Relaxed surfaces of Pt3B (P2221)

Miller indices refer to the conventional cell with roughly a = 3.8 Å, b = 7.2 Å, c = 4.0 Å. A slab's termination, or an adsorbate's site, needn't be the most stable one. Unless it was free, the lattice is the bulk crystal's, which may come from another functional.

A (010) slab (4 B and 12 Pt atoms), relaxed in RPBE:
16
Lattice="5.5839 0 0 0.1965 5.5804 0 0 0 19.3853" pbc="T T F"
Pt 4.504 1.728 7.24
Pt 2.683 5.233 7.167
Pt 1.719 2.47 7.256
Pt 5.46 4.498 7.308
B 0.734 0.685 7.955
B 3.557 3.485 7.994
Pt 4.956 0.622 9.701
Pt 2.175 0.752 9.665
Pt 4.923 3.405 9.737
Pt 2.131 3.548 9.701
B 2.144 2.12 11.408
B 5.041 4.843 11.448
Pt 1.065 0.255 12.094
Pt 3.222 3.922 12.147
Pt 3.866 1.112 12.162
Pt 0.428 3.056 12.236

A (010) slab with H added as an adsorbate (4 B, 1 H and 12 Pt atoms), relaxed in RPBE with the first 10 atoms held:
17
Lattice="5.5839 0 0 0.1965 5.5804 0 0 0 19.3853" pbc="T T F"
Pt 2.683 5.233 5.917
Pt 4.504 1.728 5.99
Pt 1.719 2.47 6.006
Pt 5.46 4.498 6.058
B 0.734 0.685 6.705
B 3.557 3.485 6.744
Pt 2.175 0.752 8.415
Pt 4.956 0.622 8.451
Pt 4.923 3.405 8.487
Pt 2.131 3.548 8.451
B 2.155 2.129 10.125
B 5.057 4.853 10.177
Pt 1.063 0.301 10.917
Pt 3.835 1.082 10.939
Pt 3.254 3.919 10.875
Pt 0.511 3.139 11.022
H 5.49 1.496 11.728

A (010) slab with H added as an adsorbate (4 B, 1 H and 12 Pt atoms), relaxed in RPBE with the first 10 atoms held:
17
Lattice="5.5839 0 0 0.1965 5.5804 0 0 0 19.3853" pbc="T T F"
Pt 2.683 5.233 5.917
Pt 4.504 1.728 5.99
Pt 1.719 2.47 6.006
Pt 5.46 4.498 6.058
B 0.734 0.685 6.705
B 3.557 3.485 6.744
Pt 2.175 0.752 8.415
Pt 4.956 0.622 8.451
Pt 4.923 3.405 8.487
Pt 2.131 3.548 8.451
B 2.109 2.129 10.106
B 5.024 4.858 10.171
Pt 1.004 0.293 10.929
Pt 3.815 1.144 10.895
Pt 3.234 3.943 10.889
Pt 0.442 3.085 11.008
H 0.837 0.203 12.491

A (010) slab with S added as an adsorbate (4 B, 12 Pt and 1 S atoms), relaxed in RPBE with the first 10 atoms held:
17
Lattice="5.5839 0 0 0.1965 5.5804 0 0 0 19.3853" pbc="T T F"
Pt 2.683 5.233 5.917
Pt 4.504 1.728 5.99
Pt 1.719 2.47 6.006
Pt 5.46 4.498 6.058
B 0.734 0.685 6.705
B 3.557 3.485 6.744
Pt 2.175 0.752 8.415
Pt 4.956 0.622 8.451
Pt 4.923 3.405 8.487
Pt 2.131 3.548 8.451
B 2.158 2.114 10.037
B 5.063 4.838 10.064
Pt 0.713 0.676 10.989
Pt 3.519 0.691 11.037
Pt 3.614 3.478 11.018
Pt 0.808 3.467 11.083
S 2.272 4.894 12.39

A (010) slab with S added as an adsorbate (4 B, 12 Pt and 1 S atoms), relaxed in RPBE with the first 10 atoms held:
17
Lattice="5.5839 0 0 0.1965 5.5804 0 0 0 19.3853" pbc="T T F"
Pt 2.683 5.233 5.917
Pt 4.504 1.728 5.99
Pt 1.719 2.47 6.006
Pt 5.46 4.498 6.058
B 0.734 0.685 6.705
B 3.557 3.485 6.744
Pt 2.175 0.752 8.415
Pt 4.956 0.622 8.451
Pt 4.923 3.405 8.487
Pt 2.131 3.548 8.451
B 2.171 2.185 10.078
B 5.085 4.824 10.095
Pt 0.963 0.354 10.879
Pt 3.873 1.172 10.989
Pt 0.523 3.135 10.987
Pt 3.338 3.914 10.971
S 2.757 5.57 12.513

A (010) slab (4 B and 12 Pt atoms), relaxed in RPBE with the first 10 atoms held:
16
Lattice="5.5839 0 0 0.1965 5.5804 0 0 0 19.3853" pbc="T T F"
Pt 2.683 5.233 5.917
Pt 4.504 1.728 5.99
Pt 1.719 2.47 6.006
Pt 5.46 4.498 6.058
B 0.734 0.685 6.705
B 3.557 3.485 6.744
Pt 2.175 0.752 8.415
Pt 4.956 0.622 8.451
Pt 4.923 3.405 8.487
Pt 2.131 3.548 8.451
B 2.153 2.118 10.077
B 5.043 4.833 10.112
Pt 0.826 0.582 10.909
Pt 3.61 0.783 10.967
Pt 0.701 3.373 11.03
Pt 3.483 3.576 10.965
